Relaxed structures from a DFT study of gaseous W(CO)5(NH3); name: amminepentacarbonyltungsten

They can include metastable forms and fragments. An ion may have rearranged or come apart. Learned potentials proposed many of the starting structures.

The neutral form of W(CO)5(NH3) (5 C, 3 H, 1 N, 5 O and 1 W atoms, singlet), relaxed in ωB97X-D3(BJ):
15
pbc="F F F"
W 0.269 0.07 -0.151
C -0.647 -0.078 -1.985
O -1.114 -0.152 -3.029
C 1.962 0.52 -1.082
O 2.947 0.783 -1.623
C -0.18 2.076 -0.089
O -0.39 3.202 -0.079
C 1.261 0.226 1.644
O 1.856 0.321 2.619
C 0.789 -1.916 -0.262
O 1.117 -3.01 -0.346
N -1.728 -0.449 0.96
H -1.698 -1.372 1.38
H -1.918 0.211 1.707
H -2.527 -0.431 0.336

The cation of W(CO)5(NH3) (5 C, 3 H, 1 N, 5 O and 1 W atoms, charge +1, doublet), relaxed in ωB97X-D3(BJ):
15
pbc="F F F"
W -0.318 -0.052 -0.019
C -0.593 1.979 -0.464
O -0.774 3.075 -0.684
C -0.595 0.563 1.968
O -0.772 0.908 3.031
C -0.072 -0.683 -2.004
O 0.036 -1.048 -3.071
C -2.346 -0.34 -0.21
O -3.465 -0.498 -0.318
C -0.076 -2.087 0.429
O 0.034 -3.193 0.649
N 1.942 0.295 0.162
H 2.206 0.913 0.926
H 2.478 -0.561 0.289
H 2.314 0.727 -0.683

The anion of W(CO)5(NH3) (5 C, 3 H, 1 N, 5 O and 1 W atoms, charge -1, doublet), relaxed in ωB97X-D3(BJ):
15
pbc="F F F"
W -0.164 0.13 -0.317
C -0.974 1.662 0.77
O -1.472 2.558 1.322
C -0.994 0.816 -1.949
O -1.487 1.226 -2.923
C 1.508 1.253 -0.668
O 2.427 1.917 -0.935
C 0.663 -1.424 -1.359
O 1.098 -2.279 -2.02
C -1.813 -1.015 0.08
O -2.784 -1.636 0.241
N 0.884 -0.714 1.721
H 0.223 -1.271 2.257
H 1.197 0.067 2.293
H 1.688 -1.292 1.486
